Relaxed structures: Pt2AgS4

In Pt2AgS4, every Pt atom was replaced by Ni or Pd. Each began in the structure of Pt2AgS4, and the atoms and the lattice relaxed within its symmetry.

Pt2AgS4 (P2/m), relaxed in PBEsol (VASP):
{"group": "P2/m", "cell": {"a": 6.236, "b": 7.114, "c": 6.727, "beta": 117.34}, "sites": [["Ag", "2m", 0.2157, 0, 0.3976], ["Pt", "1b", 0, 0.5, 0], ["Pt", "1h", 0.5, 0.5, 0.5], ["Pt", "2j", 0.5, 0.254, 0], ["S", "2m", 0.2532, 0, 0.7814], ["S", "2n", 0.2308, 0.5, 0.7947], ["S", "4o", 0.2995, 0.2795, 0.2249]]}

Ni2AgS4 (P2/m), relaxed in PBEsol (VASP):
{"group": "P2/m", "cell": {"a": 5.959, "b": 6.92, "c": 6.329, "beta": 117.55}, "sites": [["Ag", "2m", 0.1776, 0, 0.3888], ["Ni", "1b", 0, 0.5, 0], ["Ni", "1f", 0, 0.5, 0.5], ["Ni", "2j", 0.5, 0.2626, 0], ["S", "2m", 0.4708, 0, 0.2043], ["S", "2n", 0.4298, 0.5, 0.2056], ["S", "4o", 0.0798, 0.2886, 0.777]]}

Pd2AgS4 (P2/m), relaxed in PBEsol (VASP):
{"group": "P2/m", "cell": {"a": 6.201, "b": 7.131, "c": 6.678, "beta": 117.56}, "sites": [["Ag", "2m", 0.1811, 0, 0.397], ["Pd", "1b", 0, 0.5, 0], ["Pd", "1f", 0, 0.5, 0.5], ["Pd", "2j", 0.5, 0.2543, 0], ["S", "2m", 0.4715, 0, 0.2197], ["S", "2n", 0.4378, 0.5, 0.2086], ["S", "4o", 0.0746, 0.2776, 0.7755]]}

Ni2AgS4 (P2/m), held on the lattice of Pt2AgS4, relaxed in r2SCAN (VASP):
{"group": "P2/m", "cell": {"a": 6.292, "b": 7.147, "c": 6.822, "beta": 117.32}, "sites": [["Ag", "2m", 0.2046, 0, 0.396], ["Ni", "1b", 0, 0.5, 0], ["Ni", "1h", 0.5, 0.5, 0.5], ["Ni", "2j", 0.5, 0.263, 0], ["S", "2m", 0.2744, 0, 0.8011], ["S", "2n", 0.2357, 0.5, 0.8221], ["S", "4o", 0.3042, 0.2946, 0.2282]]}

Ni2AgS4 (P2/m), held on the lattice of Pt2AgS4, relaxed in PBEsol (VASP):
{"group": "P2/m", "cell": {"a": 6.236, "b": 7.114, "c": 6.727, "beta": 117.34}, "sites": [["Ag", "2m", 0.2028, 0, 0.3897], ["Ni", "1b", 0, 0.5, 0], ["Ni", "1h", 0.5, 0.5, 0.5], ["Ni", "2j", 0.5, 0.2621, 0], ["S", "2m", 0.2744, 0, 0.7972], ["S", "2n", 0.2392, 0.5, 0.8257], ["S", "4o", 0.3047, 0.2949, 0.2274]]}
